Relaxed structures from a DFT study of these cases:
- a 2-atom Pd cluster on Si(111), with one CH3 on each top Si atom
- a single Pd adatom on Si(111), with one CH3 on each top Si atom
- a 3-atom Pd cluster on Si(111), with one CH3 on each top Si atom
- a 4-atom Pd cluster on Si(111), with one CH3 on each top Si atom
- a 5-atom Pd cluster on Si(111), with one CH3 on each top Si atom
- a 6-atom Pd cluster on Si(111), with one CH3 on each top Si atom

They can include metastable forms and reference structures, such as a clean host or a free molecule. Learned potentials proposed many of the starting structures, and made any amorphous part.

A slab (C9H36Pd2Si54, net moment 2 μB), relaxed in r2SCAN+rVV10 with the first 27 atoms held:
101
Lattice="11.531 0 0 -5.7655 9.9861 0 0 0 29.4" pbc="T T F"
H 1.919 1.111 2
H 5.762 1.111 2
H 9.606 1.111 2
H -0.003 4.44 2
H 3.841 4.44 2
H 7.684 4.44 2
H -1.925 7.769 2
H 1.919 7.769 2
H 5.762 7.769 2
Si 1.919 1.111 3.496
Si 5.762 1.111 3.496
Si 9.606 1.111 3.496
Si -0.003 4.44 3.496
Si 3.841 4.44 3.496
Si 7.684 4.44 3.496
Si -1.925 7.769 3.496
Si 1.919 7.769 3.496
Si 5.762 7.769 3.496
Si 3.841 0.002 4.28
Si 7.684 0.002 4.28
Si 11.528 0.002 4.28
Si 1.919 3.33 4.28
Si 5.762 3.33 4.28
Si 9.606 3.33 4.28
Si -0.003 6.659 4.28
Si 3.841 6.659 4.28
Si 7.684 6.659 4.28
Si 3.835 0.002 6.63
Si 7.682 0.004 6.632
Si 11.528 0.003 6.631
Si 1.915 3.334 6.634
Si 5.759 3.331 6.633
Si 9.603 3.332 6.633
Si -0.005 6.66 6.634
Si 3.837 6.66 6.634
Si 7.682 6.66 6.632
Si -0.008 2.222 7.422
Si 3.834 2.222 7.42
Si 7.679 2.224 7.424
Si -1.93 5.553 7.423
Si 1.914 5.553 7.434
Si 5.758 5.552 7.422
Si -3.851 8.879 7.428
Si -0.01 8.883 7.418
Si 3.839 8.882 7.42
Si -0.008 2.224 9.774
Si 3.833 2.217 9.772
Si 7.679 2.227 9.777
Si -1.931 5.557 9.776
Si 1.91 5.558 9.793
Si 5.765 5.559 9.775
Si -3.85 8.88 9.782
Si -0.016 8.889 9.768
Si 3.842 8.89 9.771
Si 1.908 1.115 10.576
Si 5.755 1.119 10.573
Si 9.598 1.12 10.574
Si -0.018 4.441 10.573
Si 3.841 4.44 10.552
Si 7.68 4.446 10.575
Si -1.928 7.773 10.581
Si 1.911 7.793 10.552
Si 5.754 7.775 10.578
C 1.893 1.092 12.481
C 5.738 1.123 12.479
C 9.588 1.114 12.479
C -0.05 4.411 12.476
C 3.843 4.392 12.462
C 7.677 4.446 12.481
C -1.919 7.771 12.486
C 1.894 7.843 12.453
C 5.749 7.753 12.482
H 2.818 4.129 12.797
H 2.237 8.801 12.847
H 2.519 0.284 12.864
H 6.331 0.3 12.88
H 10.179 0.285 12.872
H 0.881 0.941 12.859
H 4.721 1.021 12.862
H 8.572 1.012 12.864
H 2.266 2.029 12.898
H 10.004 2.041 12.875
H 6.152 2.054 12.869
H 0.532 3.573 12.867
H 4.511 3.629 12.861
H 8.275 3.621 12.872
H -1.065 4.319 12.865
H 6.665 4.343 12.874
H 0.375 5.335 12.898
H 4.154 5.363 12.875
H 8.094 5.376 12.872
H -1.303 6.959 12.879
H 6.389 6.955 12.862
H 2.585 7.075 12.856
H -2.928 7.65 12.884
H 0.899 7.647 12.856
H 4.744 7.592 12.877
H -1.517 8.709 12.875
H 6.117 8.697 12.887
Pd 2.296 5.532 14.215
Pd 0.82 6.611 15.845

A slab (C9H36Pd2Si54, net moment 2 μB), relaxed in r2SCAN+rVV10 with the first 27 atoms held:
101
Lattice="11.531 0 0 -5.7655 9.9861 0 0 0 29.4" pbc="T T F"
H 1.919 1.111 2
H 5.762 1.111 2
H 9.606 1.111 2
H -0.003 4.44 2
H 3.841 4.44 2
H 7.684 4.44 2
H -1.925 7.769 2
H 1.919 7.769 2
H 5.762 7.769 2
Si 1.919 1.111 3.496
Si 5.762 1.111 3.496
Si 9.606 1.111 3.496
Si -0.003 4.44 3.496
Si 3.841 4.44 3.496
Si 7.684 4.44 3.496
Si -1.925 7.769 3.496
Si 1.919 7.769 3.496
Si 5.762 7.769 3.496
Si 3.841 0.002 4.28
Si 7.684 0.002 4.28
Si 11.528 0.002 4.28
Si 1.919 3.33 4.28
Si 5.762 3.33 4.28
Si 9.606 3.33 4.28
Si -0.003 6.659 4.28
Si 3.841 6.659 4.28
Si 7.684 6.659 4.28
Si 3.838 0.003 6.633
Si 7.681 0.003 6.633
Si 11.524 0.005 6.634
Si 1.915 3.331 6.634
Si 5.76 3.332 6.632
Si 9.604 3.331 6.634
Si -0.005 6.661 6.632
Si 3.841 6.66 6.631
Si 7.679 6.66 6.63
Si -0.008 2.224 7.433
Si 3.837 2.224 7.422
Si 7.679 2.224 7.424
Si -1.932 5.554 7.418
Si 1.917 5.554 7.42
Si 5.758 5.55 7.428
Si -3.853 8.879 7.42
Si -0.008 8.881 7.424
Si 3.836 8.88 7.423
Si -0.012 2.229 9.792
Si 3.843 2.23 9.775
Si 7.679 2.228 9.777
Si -1.938 5.56 9.768
Si 1.921 5.561 9.771
Si 5.759 5.551 9.783
Si -3.854 8.875 9.772
Si -0.009 8.884 9.777
Si 3.835 8.882 9.775
Si 1.92 1.111 10.552
Si 5.758 1.117 10.575
Si 9.592 1.113 10.575
Si 3.832 4.446 10.579
Si 7.68 4.444 10.581
Si -0.011 4.464 10.551
Si -1.933 7.776 10.573
Si 1.911 7.777 10.575
Si 5.752 7.772 10.576
C 1.924 1.066 12.461
C 5.755 1.114 12.48
C 9.562 1.086 12.479
C 3.83 4.426 12.483
C 7.689 4.443 12.485
C -0.025 4.51 12.452
C -1.951 7.78 12.479
C 1.9 7.77 12.479
C 5.735 7.754 12.481
H 0.894 0.826 12.8
H 0.685 3.755 12.848
H 0.3 5.472 12.849
H 10.14 0.246 12.87
H 2.579 0.291 12.86
H 6.359 0.293 12.87
H 4.743 1.001 12.873
H 8.546 0.999 12.867
H 2.256 2.032 12.869
H 6.164 2.046 12.874
H 9.992 2.006 12.899
H 4.456 3.618 12.863
H 8.322 3.644 12.878
H -1.014 4.292 12.857
H 2.823 4.284 12.881
H 6.683 4.299 12.882
H 4.216 5.364 12.886
H 8.07 5.389 12.874
H 2.49 6.94 12.872
H 6.357 6.946 12.868
H -1.363 6.954 12.881
H 4.722 7.608 12.858
H -2.969 7.682 12.86
H 0.884 7.67 12.864
H -1.534 8.709 12.87
H 2.318 8.697 12.876
H 6.11 8.692 12.895
Pd 0.43 2.234 14.232
Pd -0.994 3.322 15.9

A slab (C9H36Pd2Si54), relaxed in r2SCAN+rVV10 with the first 27 atoms held:
101
Lattice="11.531 0 0 -5.7655 9.9861 0 0 0 29.4" pbc="T T F"
H 1.919 1.111 2
H 5.762 1.111 2
H 9.606 1.111 2
H -0.003 4.44 2
H 3.841 4.44 2
H 7.684 4.44 2
H -1.925 7.769 2
H 1.919 7.769 2
H 5.762 7.769 2
Si 1.919 1.111 3.496
Si 5.762 1.111 3.496
Si 9.606 1.111 3.496
Si -0.003 4.44 3.496
Si 3.841 4.44 3.496
Si 7.684 4.44 3.496
Si -1.925 7.769 3.496
Si 1.919 7.769 3.496
Si 5.762 7.769 3.496
Si 3.841 0.002 4.28
Si 7.684 0.002 4.28
Si 11.528 0.002 4.28
Si 1.919 3.33 4.28
Si 5.762 3.33 4.28
Si 9.606 3.33 4.28
Si -0.003 6.659 4.28
Si 3.841 6.659 4.28
Si 7.684 6.659 4.28
Si -0.002 0.005 6.627
Si 3.833 -0.001 6.613
Si 7.689 0.002 6.627
Si 1.917 3.337 6.629
Si 5.764 3.329 6.626
Si 9.606 3.33 6.627
Si 0.003 6.655 6.63
Si 3.845 6.659 6.633
Si 7.686 6.655 6.627
Si -0.003 2.224 7.413
Si 3.838 2.215 7.388
Si 7.685 2.22 7.412
Si -1.921 5.549 7.412
Si 5.765 5.546 7.418
Si 1.927 5.552 7.435
Si -3.848 8.875 7.402
Si -0.01 8.883 7.383
Si 3.846 8.88 7.418
Si 3.84 2.196 9.726
Si -3.85 8.873 9.747
Si -0.023 8.884 9.721
Si 0 2.226 9.762
Si 7.687 2.218 9.762
Si -1.918 5.547 9.761
Si 1.934 5.538 9.799
Si 5.767 5.542 9.77
Si 3.855 8.884 9.772
Si 1.917 1.103 10.539
Si 5.761 1.107 10.54
Si 3.86 4.395 10.542
Si -1.926 7.768 10.539
Si 1.904 7.791 10.493
Si 9.611 1.12 10.561
Si 0 4.442 10.569
Si 7.694 4.436 10.554
Si 5.773 7.761 10.559
C 1.895 1.094 12.444
C 5.703 1.156 12.446
C 3.904 4.235 12.44
C -1.909 7.785 12.445
C 1.755 8.036 12.381
C 9.611 1.153 12.473
C 7.725 4.431 12.458
C 0.013 4.456 12.474
C 5.849 7.767 12.455
H 1.972 9.115 12.509
H 0.755 7.797 12.739
H 2.519 0.293 12.843
H 0.879 0.939 12.812
H 4.677 1.053 12.803
H 2.255 2.04 12.849
H 6.092 2.108 12.812
H 4.292 3.274 12.771
H 8.365 3.631 12.832
H 8.111 5.376 12.844
H -1.306 6.965 12.839
H 6.556 7.016 12.812
H 2.537 7.228 12.787
H -2.918 7.682 12.845
H -1.494 8.721 12.824
H 6.162 8.739 12.839
H 10.078 0.25 12.883
H 6.29 0.363 12.907
H 8.591 1.202 12.862
H 10.152 2.023 12.85
H 0.59 3.616 12.866
H 2.868 4.326 12.854
H 6.727 4.283 12.874
H -0.997 4.39 12.882
H 4.6 5.018 12.855
H 0.478 5.371 12.854
H 4.867 7.52 12.896
Pd 3.3 5.983 13.866
Pd 2.854 8.514 14.249

A slab (C9H36Pd2Si54), relaxed in r2SCAN+rVV10 with the first 27 atoms held:
101
Lattice="11.531 0 0 -5.7655 9.9861 0 0 0 29.4" pbc="T T F"
H 1.919 1.111 2
H 5.762 1.111 2
H 9.606 1.111 2
H -0.003 4.44 2
H 3.841 4.44 2
H 7.684 4.44 2
H -1.925 7.769 2
H 1.919 7.769 2
H 5.762 7.769 2
Si 1.919 1.111 3.496
Si 5.762 1.111 3.496
Si 9.606 1.111 3.496
Si -0.003 4.44 3.496
Si 3.841 4.44 3.496
Si 7.684 4.44 3.496
Si -1.925 7.769 3.496
Si 1.919 7.769 3.496
Si 5.762 7.769 3.496
Si 3.841 0.002 4.28
Si 7.684 0.002 4.28
Si 11.528 0.002 4.28
Si 1.919 3.33 4.28
Si 5.762 3.33 4.28
Si 9.606 3.33 4.28
Si -0.003 6.659 4.28
Si 3.841 6.659 4.28
Si 7.684 6.659 4.28
Si -0.002 0.002 6.636
Si -1.924 3.332 6.63
Si 1.917 3.334 6.63
Si 5.751 3.328 6.617
Si -0.006 6.66 6.631
Si 3.836 6.667 6.633
Si 7.683 6.659 6.629
Si -1.926 9.985 6.63
Si 1.922 9.984 6.634
Si -0.002 2.223 7.418
Si 3.835 2.218 7.408
Si 7.674 2.226 7.387
Si -1.927 5.55 7.414
Si 5.757 5.544 7.39
Si 1.916 5.554 7.415
Si -3.847 8.876 7.419
Si -0.002 8.879 7.415
Si 3.846 8.883 7.44
Si 7.662 2.229 9.728
Si 5.758 5.526 9.731
Si 0.008 2.231 9.774
Si 3.833 2.217 9.756
Si -1.926 5.55 9.766
Si 1.918 5.558 9.768
Si -3.845 8.874 9.773
Si 0 8.878 9.766
Si 3.852 8.869 9.809
Si 5.756 1.113 10.545
Si 9.59 1.137 10.5
Si 3.834 4.434 10.545
Si 7.678 4.438 10.544
Si 5.779 7.726 10.544
Si 1.921 1.106 10.564
Si -0.003 4.451 10.563
Si -1.92 7.768 10.557
Si 1.916 7.773 10.574
C 9.428 1.384 12.391
C 3.808 4.426 12.45
C 5.824 7.565 12.442
C 1.968 1.107 12.462
C 5.761 1.127 12.451
H 9.678 2.454 12.525
C -0.009 4.476 12.474
C 7.619 4.483 12.451
C -1.9 7.761 12.462
C 1.918 7.787 12.48
H 8.411 1.17 12.715
H 2.67 0.356 12.83
H 10.186 0.559 12.803
H 4.747 1.019 12.838
H 6.166 2.064 12.837
H 2.791 4.272 12.813
H 6.591 4.383 12.803
H 8.013 5.431 12.822
H 6.224 6.61 12.774
H -1.265 6.958 12.84
H 6.362 0.309 12.852
H 0.98 0.855 12.883
H 2.272 2.078 12.857
H 0.476 3.585 12.883
H 4.431 3.625 12.851
H 8.201 3.683 12.908
H -1.031 4.499 12.858
H 0.51 5.357 12.858
H 4.167 5.372 12.857
H 2.496 6.95 12.876
H -2.902 7.614 12.867
H 4.783 7.64 12.851
H 0.904 7.715 12.878
H 6.505 8.36 12.859
H -1.515 8.705 12.853
H 2.375 8.703 12.865
Pd 5.173 9.282 13.873
Pd 10.363 1.781 14.351

A slab (C9H36Pd2Si54), relaxed in r2SCAN+rVV10 with the first 27 atoms held:
101
Lattice="11.531 0 0 -5.7655 9.9861 0 0 0 29.4" pbc="T T F"
H 1.919 1.111 2
H 5.762 1.111 2
H 9.606 1.111 2
H -0.003 4.44 2
H 3.841 4.44 2
H 7.684 4.44 2
H -1.925 7.769 2
H 1.919 7.769 2
H 5.762 7.769 2
Si 1.919 1.111 3.496
Si 5.762 1.111 3.496
Si 9.606 1.111 3.496
Si -0.003 4.44 3.496
Si 3.841 4.44 3.496
Si 7.684 4.44 3.496
Si -1.925 7.769 3.496
Si 1.919 7.769 3.496
Si 5.762 7.769 3.496
Si 3.841 0.002 4.28
Si 7.684 0.002 4.28
Si 11.528 0.002 4.28
Si 1.919 3.33 4.28
Si 5.762 3.33 4.28
Si 9.606 3.33 4.28
Si -0.003 6.659 4.28
Si 3.841 6.659 4.28
Si 7.684 6.659 4.28
Si 3.841 0.011 6.633
Si 7.682 0.002 6.627
Si 11.527 0 6.625
Si 1.922 3.329 6.633
Si 5.755 3.325 6.633
Si 9.604 3.328 6.626
Si -3.837 6.651 6.617
Si -0.002 6.662 6.625
Si 3.844 6.66 6.625
Si -0.004 2.22 7.406
Si 7.681 2.22 7.411
Si -1.917 5.545 7.41
Si 1.919 5.553 7.403
Si 5.772 5.55 7.395
Si -3.844 8.868 7.387
Si -0.006 8.88 7.411
Si 3.839 8.878 7.408
Si 3.836 2.224 7.457
Si 1.914 5.562 9.748
Si 5.783 5.563 9.736
Si -3.842 8.862 9.727
Si -0.016 2.225 9.755
Si 3.84 2.238 9.835
Si 7.677 2.221 9.759
Si -1.915 5.545 9.76
Si -0.005 8.886 9.759
Si 3.838 8.881 9.755
Si 1.895 1.087 10.515
Si 9.598 1.111 10.55
Si 7.692 4.44 10.546
Si 3.854 4.492 10.533
Si -1.921 7.765 10.544
Si 1.915 7.777 10.548
Si 5.764 7.775 10.54
Si 5.769 1.107 10.58
Si 0.01 4.439 10.554
C 1.73 0.875 12.417
C 7.734 4.426 12.45
C 3.941 4.658 12.423
C -1.934 7.74 12.45
C 5.738 7.75 12.447
C 5.823 1.058 12.48
C 9.587 1.098 12.457
C 0.054 4.432 12.455
C 1.906 7.78 12.454
H -3.633 9.838 12.597
H 0.687 0.945 12.72
H 4.304 5.634 12.738
H 6.427 0.222 12.836
H 10.142 0.244 12.848
H 8.566 1.036 12.838
H 2.338 1.795 12.839
H 8.385 3.627 12.808
H 0.765 3.686 12.826
H 4.685 3.909 12.805
H 0.376 5.402 12.838
H 8.117 5.369 12.841
H 6.318 6.911 12.837
H -1.266 6.966 12.832
H -2.937 7.528 12.826
H 0.888 7.702 12.839
H 4.715 7.652 12.813
H 2.341 8.702 12.843
H 4.811 0.954 12.904
H 6.243 1.981 12.885
H 10.04 2.005 12.861
H -0.928 4.214 12.88
H 6.743 4.262 12.876
H 2.921 4.529 12.879
H 2.48 6.943 12.854
H -1.621 8.703 12.868
H 6.148 8.666 12.871
Pd 3.386 2.915 13.848
Pd 2.713 0.466 14.377

A slab (C9H36Pd2Si54), relaxed in r2SCAN+rVV10 with the first 27 atoms held:
101
Lattice="11.531 0 0 -5.7655 9.9861 0 0 0 29.4" pbc="T T F"
H 1.919 1.111 2
H 5.762 1.111 2
H 9.606 1.111 2
H -0.003 4.44 2
H 3.841 4.44 2
H 7.684 4.44 2
H -1.925 7.769 2
H 1.919 7.769 2
H 5.762 7.769 2
Si 1.919 1.111 3.496
Si 5.762 1.111 3.496
Si 9.606 1.111 3.496
Si -0.003 4.44 3.496
Si 3.841 4.44 3.496
Si 7.684 4.44 3.496
Si -1.925 7.769 3.496
Si 1.919 7.769 3.496
Si 5.762 7.769 3.496
Si 3.841 0.002 4.28
Si 7.684 0.002 4.28
Si 11.528 0.002 4.28
Si 1.919 3.33 4.28
Si 5.762 3.33 4.28
Si 9.606 3.33 4.28
Si -0.003 6.659 4.28
Si 3.841 6.659 4.28
Si 7.684 6.659 4.28
Si 3.844 -0.001 6.624
Si 1.92 3.33 6.627
Si 5.757 3.333 6.627
Si 9.602 3.312 6.634
Si -3.833 6.647 6.631
Si -0.013 6.641 6.631
Si 3.841 6.669 6.621
Si -5.763 9.985 6.625
Si 1.917 9.984 6.623
Si 0.002 2.215 7.413
Si 3.84 2.218 7.41
Si 7.67 2.214 7.414
Si -1.925 5.518 7.446
Si 1.925 5.552 7.402
Si 5.76 5.559 7.398
Si -3.84 8.871 7.402
Si -0.001 8.865 7.396
Si 3.843 8.887 7.412
Si 1.948 5.577 9.745
Si 5.73 5.582 9.739
Si -3.844 8.892 9.746
Si 0.009 8.889 9.736
Si 0.021 2.228 9.762
Si 3.841 2.227 9.757
Si 7.659 2.23 9.764
Si -1.928 5.598 9.795
Si 3.845 8.913 9.762
Si 1.925 1.107 10.546
Si 5.752 1.099 10.543
Si 3.844 4.447 10.545
Si -1.914 7.809 10.524
Si 1.932 7.791 10.545
Si 5.765 7.797 10.545
Si 9.602 1.154 10.551
Si 0.093 4.435 10.568
Si 7.581 4.438 10.564
Pd -1.933 4.354 11.821
C 5.661 0.944 12.443
C 3.898 4.406 12.448
C -1.877 7.778 12.436
C 5.782 7.864 12.447
C 1.915 1.06 12.458
C 9.536 1.174 12.46
C 0.434 4.395 12.512
C 7.236 4.387 12.505
C 1.979 7.788 12.451
H 4.631 0.737 12.734
H 6.54 5.188 12.74
H -1.054 7.087 12.74
H 2.351 0.129 12.825
H 6.281 0.118 12.794
H 8.511 1.027 12.806
H 0.896 1.122 12.844
H 6.791 3.434 12.774
H 0.97 3.481 12.758
H 4.626 3.669 12.786
H 1.048 5.262 12.752
H 2.654 7.01 12.813
H -2.865 7.42 12.802
H 2.342 8.744 12.831
H 5.964 8.887 12.778
H 10.16 0.398 12.905
H 2.488 1.887 12.882
H 9.875 2.142 12.853
H 2.933 4.14 12.87
H 4.191 5.373 12.861
H 6.573 7.243 12.871
H 4.83 7.54 12.871
H 0.995 7.603 12.886
H -1.677 8.746 12.889
H 5.967 1.842 12.976
H -0.403 4.46 13.266
H 8.067 4.543 13.277
Pd -2.115 5.922 14.005

A slab (C9H36Pd2Si54), relaxed in r2SCAN+rVV10 with the first 27 atoms held:
101
Lattice="11.531 0 0 -5.7655 9.9861 0 0 0 29.4" pbc="T T F"
H 1.919 1.111 2
H 5.762 1.111 2
H 9.606 1.111 2
H -0.003 4.44 2
H 3.841 4.44 2
H 7.684 4.44 2
H -1.925 7.769 2
H 1.919 7.769 2
H 5.762 7.769 2
Si 1.919 1.111 3.496
Si 5.762 1.111 3.496
Si 9.606 1.111 3.496
Si -0.003 4.44 3.496
Si 3.841 4.44 3.496
Si 7.684 4.44 3.496
Si -1.925 7.769 3.496
Si 1.919 7.769 3.496
Si 5.762 7.769 3.496
Si 3.841 0.002 4.28
Si 7.684 0.002 4.28
Si 11.528 0.002 4.28
Si 1.919 3.33 4.28
Si 5.762 3.33 4.28
Si 9.606 3.33 4.28
Si -0.003 6.659 4.28
Si 3.841 6.659 4.28
Si 7.684 6.659 4.28
Si 3.837 0.004 6.629
Si 7.679 0.004 6.629
Si -1.906 3.306 6.644
Si 1.934 3.329 6.627
Si 5.768 3.336 6.632
Si -0.022 6.652 6.637
Si 3.852 6.662 6.618
Si 7.679 6.658 6.628
Si 5.764 9.96 6.612
Si 0.037 2.176 7.394
Si 3.849 2.221 7.421
Si 7.685 2.225 7.42
Si -1.954 5.529 7.425
Si 1.929 5.56 7.373
Si 5.766 5.552 7.431
Si -3.847 8.88 7.422
Si -0.009 8.878 7.406
Si 3.833 8.875 7.407
Si -0.07 2.212 9.728
Si 1.989 5.606 9.707
Si 3.85 2.243 9.775
Si 7.669 2.252 9.772
Si 5.797 5.574 9.79
Si -1.981 5.701 9.77
Si -0.006 8.918 9.75
Si 3.821 8.885 9.755
Si -3.893 8.968 9.775
Si 0.01 4.514 10.188
Si 9.558 1.107 10.536
Si 1.902 7.785 10.543
Si 5.767 1.135 10.554
Si 3.862 4.462 10.552
Si 5.747 7.801 10.56
Si -1.957 7.897 10.554
Si 1.946 1.176 10.65
Si 7.688 4.439 10.656
Pd 0.647 3.008 11.867
Pd -1.55 4.559 11.875
C 9.52 1.024 12.435
C 1.856 7.649 12.439
C 5.77 1.07 12.458
C 3.747 4.423 12.455
C -1.916 7.781 12.457
C 5.714 7.799 12.466
C 2.123 0.907 12.565
C 7.388 4.39 12.568
H 6.319 4.255 12.743
H -1.356 6.883 12.745
H -3.105 9.961 12.74
H 6.399 0.252 12.812
H 10.275 0.335 12.818
H 8.542 0.677 12.772
H 4.764 0.901 12.842
H 2.696 4.323 12.751
H 2.529 6.862 12.782
H 0.848 7.384 12.762
H 4.694 7.669 12.833
H 6.147 1.996 12.892
H 9.703 2.009 12.871
H 4.29 3.569 12.866
H 4.146 5.331 12.91
H 6.323 6.989 12.869
H -2.923 7.689 12.869
H -1.429 8.642 12.918
H 2.143 8.579 12.932
H 6.097 8.737 12.867
H 1.155 0.802 13.069
H 2.679 1.705 13.061
H 7.9 3.565 13.072
H 7.673 5.324 13.059
C -0.161 4.19 13.627
H 0.277 5.173 13.804
H 0.515 3.448 14.084
H -1.089 4.098 14.206

A slab (C9H36Pd2Si54), relaxed in PBEsol with the first 27 atoms held:
101
Lattice="11.531 0 0 -5.7655 9.9861 0 0 0 29.4" pbc="T T F"
H 1.919 1.111 2
H 5.762 1.111 2
H 9.606 1.111 2
H -0.003 4.44 2
H 3.841 4.44 2
H 7.684 4.44 2
H -1.925 7.769 2
H 1.919 7.769 2
H 5.762 7.769 2
Si 1.919 1.111 3.496
Si 5.762 1.111 3.496
Si 9.606 1.111 3.496
Si -0.003 4.44 3.496
Si 3.841 4.44 3.496
Si 7.684 4.44 3.496
Si -1.925 7.769 3.496
Si 1.919 7.769 3.496
Si 5.762 7.769 3.496
Si 3.841 0.002 4.28
Si 7.684 0.002 4.28
Si 11.528 0.002 4.28
Si 1.919 3.33 4.28
Si 5.762 3.33 4.28
Si 9.606 3.33 4.28
Si -0.003 6.659 4.28
Si 3.841 6.659 4.28
Si 7.684 6.659 4.28
Si 0.008 0.015 6.625
Si 3.846 0.015 6.618
Si 7.657 0.02 6.608
Si 1.925 3.334 6.629
Si 5.759 3.334 6.627
Si 9.608 3.325 6.625
Si 7.667 6.649 6.635
Si -0.008 6.658 6.625
Si 3.827 6.689 6.639
Si 0.002 2.227 7.416
Si 3.845 2.23 7.428
Si 7.686 2.222 7.417
Si -1.93 5.544 7.396
Si 5.732 5.543 7.422
Si 1.917 5.552 7.407
Si -3.831 8.881 7.379
Si -0.013 8.877 7.403
Si 3.821 8.935 7.377
Si -1.895 5.524 9.738
Si 3.792 8.795 9.702
Si -3.764 8.922 9.717
Si -0.016 8.855 9.748
Si 7.751 2.117 9.768
Si 0.025 2.209 9.768
Si 3.887 2.251 9.784
Si 5.882 5.42 9.763
Si 1.927 5.516 9.754
Si 5.833 7.738 10.177
Si 1.963 1.131 10.548
Si 7.788 4.332 10.546
Si 0.013 4.424 10.541
Si -1.922 7.737 10.537
Si 1.881 7.721 10.528
Si 5.785 1.083 10.552
Si 9.69 1.058 10.619
Si 3.841 4.462 10.629
Pd 5 6.334 11.831
Pd 4.84 9.039 11.871
C 1.899 1.051 12.446
C 7.712 4.414 12.446
C -0.037 4.455 12.449
C -2.004 7.738 12.439
C 1.804 7.763 12.427
C 5.753 1.095 12.458
C 9.529 1.288 12.544
C 3.652 4.274 12.553
H 2.624 0.322 12.838
H 0.893 0.713 12.755
H 4.734 0.9 12.826
H 8.464 1.35 12.811
H 6.073 2.075 12.847
H 10.031 2.227 12.821
H 2.579 4.144 12.765
H 6.682 4.209 12.785
H -1.079 4.416 12.805
H 0.419 5.378 12.84
H 7.979 5.424 12.793
H -3.049 7.614 12.768
H 0.779 7.55 12.774
H 2.1 8.755 12.805
H 6.418 0.325 12.878
H 2.103 2.029 12.908
H 4.201 3.384 12.893
H 0.501 3.596 12.88
H 8.385 3.685 12.923
H -1.408 6.915 12.863
H 2.498 7.027 12.864
H -1.621 8.684 12.853
H 9.972 0.517 13.229
H 3.965 5.118 13.221
C 5.525 7.812 13.547
H 6.051 6.838 13.698
H 6.314 8.56 13.751
H 4.736 7.889 14.311

A slab (C9H36Pd2Si54), relaxed in rev-vdW-DF2 with the first 27 atoms held:
101
Lattice="11.531 0 0 -5.7655 9.9861 0 0 0 29.4" pbc="T T F"
H 1.919 1.111 2
H 5.762 1.111 2
H 9.606 1.111 2
H -0.003 4.44 2
H 3.841 4.44 2
H 7.684 4.44 2
H -1.925 7.769 2
H 1.919 7.769 2
H 5.762 7.769 2
Si 1.919 1.111 3.496
Si 5.762 1.111 3.496
Si 9.606 1.111 3.496
Si -0.003 4.44 3.496
Si 3.841 4.44 3.496
Si 7.684 4.44 3.496
Si -1.925 7.769 3.496
Si 1.919 7.769 3.496
Si 5.762 7.769 3.496
Si 3.841 0.002 4.28
Si 7.684 0.002 4.28
Si 11.528 0.002 4.28
Si 1.919 3.33 4.28
Si 5.762 3.33 4.28
Si 9.606 3.33 4.28
Si -0.003 6.659 4.28
Si 3.841 6.659 4.28
Si 7.684 6.659 4.28
Si -0.001 0.006 6.637
Si 3.834 -0.001 6.625
Si 7.689 0.004 6.636
Si -1.924 3.332 6.636
Si 1.917 3.339 6.639
Si 5.764 3.33 6.635
Si 0.004 6.656 6.64
Si 3.845 6.66 6.642
Si 7.686 6.656 6.636
Si -0.002 2.226 7.431
Si 3.838 2.215 7.407
Si 7.685 2.222 7.429
Si 5.766 5.547 7.434
Si -1.921 5.551 7.431
Si -3.847 8.876 7.424
Si -0.007 8.883 7.407
Si 3.845 8.881 7.433
Si 1.927 5.555 7.457
Si 0.001 2.229 9.788
Si 3.84 2.197 9.753
Si 7.688 2.22 9.787
Si -1.918 5.55 9.789
Si 1.935 5.54 9.833
Si 5.769 5.545 9.793
Si -3.848 8.874 9.778
Si -0.017 8.884 9.757
Si 3.859 8.888 9.795
Si 1.916 7.793 10.538
Si 1.917 1.105 10.574
Si 5.762 1.111 10.572
Si 9.611 1.122 10.591
Si -0.002 4.443 10.604
Si 3.863 4.398 10.572
Si 7.694 4.438 10.586
Si -1.925 7.77 10.578
Si 5.771 7.763 10.589
C 1.745 8.04 12.447
C 1.891 1.095 12.488
C 9.608 1.147 12.51
C 5.706 1.161 12.488
C 3.905 4.241 12.479
C 7.712 4.434 12.5
C -0.002 4.454 12.518
C -1.914 7.784 12.494
C 5.814 7.765 12.495
H 1.993 9.115 12.578
H 0.712 7.809 12.736
H 4.316 3.282 12.813
H 10.082 0.243 12.924
H 2.542 0.307 12.891
H 6.312 0.369 12.946
H 0.872 0.91 12.856
H 4.676 1.038 12.85
H 8.58 1.189 12.902
H 10.147 2.025 12.892
H 2.226 2.059 12.897
H 6.085 2.123 12.858
H 0.587 3.615 12.915
H 8.373 3.643 12.882
H 2.854 4.303 12.88
H 6.707 4.261 12.909
H -1.023 4.371 12.919
H 4.582 5.048 12.899
H 0.451 5.379 12.909
H 8.075 5.395 12.892
H -1.292 6.971 12.894
H 6.55 7.039 12.866
H 2.526 7.222 12.852
H 4.831 7.474 12.919
H -2.93 7.658 12.892
H -1.519 8.735 12.88
H 6.082 8.755 12.89
Pd 3.238 5.935 13.96
Pd 2.426 8.344 14.522
